Relaxed structures: Al2TeSSe

Superlattices of Al2TeSSe and Ga2TeSSe were built with (100) interfaces. Each has n planes of Al and then n of Ga, and n was varied. Indices refer to the conventional cell of the ordered crystal (Cc). Each stands free: its atoms and lattice relaxed, so the two kinds of layer share one in-plane lattice. The two pure crystals are given unstrained, in the same structure.

Al2TeSSe (Cc), relaxed in HSE06 (VASP):
{"group": "Cc", "cell": {"a": 10.378, "b": 9.833, "c": 7.249, "beta": 128.81}, "sites": [["Al", "4a", 0.0096, 0.2387, 0.506], ["Al", "4a", 0.2432, 0.0126, 0.504], ["S", "4a", 0.0693, 0.0099, 0.6032], ["Se", "4a", 0.4728, 0.1305, 0.2401], ["Te", "4a", 0.2779, 0.2807, 0.5424]]}

AlGaTeSSe (Cc), 1 + 1 superlattice, relaxed in HSE06 (VASP):
{"group": "Cc", "cell": {"a": 10.37, "b": 9.885, "c": 7.239, "beta": 128.62}, "sites": [["Al", "4a", 0.0076, 0.0116, 0.4958], ["Ga", "4a", 0.2423, 0.2428, 0.4982], ["S", "4a", 0.1797, 0.0101, 0.3946], ["Se", "4a", 0.2754, 0.3718, 0.2559], ["Te", "4a", 0.4722, 0.2208, 0.9599]]}

AlGaTeSSe (Cc), 1 + 1 superlattice, relaxed in PBEsol (GPAW):
{"group": "Cc", "cell": {"a": 10.349, "b": 9.722, "c": 7.151, "beta": 128.83}, "sites": [["Al", "4a", 0.0053, 0.0133, 0.4934], ["Ga", "4a", 0.2434, 0.2437, 0.5007], ["S", "4a", 0.1819, 0.0059, 0.3988], ["Se", "4a", 0.2706, 0.3717, 0.2437], ["Te", "4a", 0.476, 0.2138, 0.9678]]}

AlGaTeSSe (Cc), 1 + 1 superlattice, relaxed in r2SCAN (VASP):
{"group": "Cc", "cell": {"a": 10.435, "b": 9.791, "c": 7.245, "beta": 128.89}, "sites": [["Al", "4a", 0.0063, 0.0121, 0.4945], ["Ga", "4a", 0.243, 0.2419, 0.4993], ["S", "4a", 0.1773, 0.0077, 0.3942], ["Se", "4a", 0.2757, 0.3694, 0.2546], ["Te", "4a", 0.475, 0.2165, 0.9618]]}

AlGaTeSSe (Pc), 2 + 2 superlattice, relaxed in PBEsol (GPAW):
{"group": "Pc", "cell": {"a": 8.074, "b": 9.71, "c": 7.191, "beta": 94.57}, "sites": [["Al", "2a", 0.1192, 0.4838, 0.6157], ["Al", "2a", 0.8843, 0.2613, 0.3773], ["Ga", "2a", 0.3815, 0.2424, 0.382], ["Ga", "2a", 0.6232, 0.0128, 0.6152], ["S", "2a", 0.4391, 0.0053, 0.3433], ["S", "2a", 0.9417, 0.4941, 0.3446], ["Se", "2a", 0.3527, 0.3733, 0.1008], ["Se", "2a", 0.8557, 0.1348, 0.0969], ["Te", "2a", 0.1474, 0.2117, 0.6152], ["Te", "2a", 0.6507, 0.2848, 0.6134]]}

AlGaTeSSe (Pc), 2 + 2 superlattice, relaxed in r2SCAN (VASP):
{"group": "Pc", "cell": {"a": 8.146, "b": 9.781, "c": 7.266, "beta": 94.74}, "sites": [["Al", "2a", 0.1188, 0.4854, 0.6149], ["Al", "2a", 0.8845, 0.2628, 0.3774], ["Ga", "2a", 0.382, 0.2406, 0.3805], ["Ga", "2a", 0.6219, 0.0119, 0.6162], ["S", "2a", 0.4438, 0.007, 0.3436], ["S", "2a", 0.9466, 0.4922, 0.3437], ["Se", "2a", 0.3479, 0.3705, 0.1052], ["Se", "2a", 0.8503, 0.1356, 0.1032], ["Te", "2a", 0.1487, 0.2149, 0.6107], ["Te", "2a", 0.6512, 0.2827, 0.6088]]}

Ga2TeSSe (Cc), relaxed in HSE06 (VASP):
{"group": "Cc", "cell": {"a": 10.4, "b": 9.915, "c": 7.287, "beta": 128.87}, "sites": [["Ga", "4a", 0.0078, 0.2405, 0.5038], ["Ga", "4a", 0.2444, 0.0114, 0.5028], ["S", "4a", 0.0663, 0.0094, 0.5999], ["Se", "4a", 0.4763, 0.1306, 0.2461], ["Te", "4a", 0.278, 0.2779, 0.5429]]}

Ga2TeSSe (Cc), relaxed in PBEsol (GPAW):
{"group": "Cc", "cell": {"a": 10.381, "b": 9.753, "c": 7.212, "beta": 129.18}, "sites": [["Ga", "4a", 0.0072, 0.2413, 0.5021], ["Ga", "4a", 0.247, 0.0139, 0.5055], ["S", "4a", 0.0632, 0.0047, 0.5942], ["Se", "4a", 0.4809, 0.1312, 0.2581], ["Te", "4a", 0.2745, 0.2848, 0.5356]]}
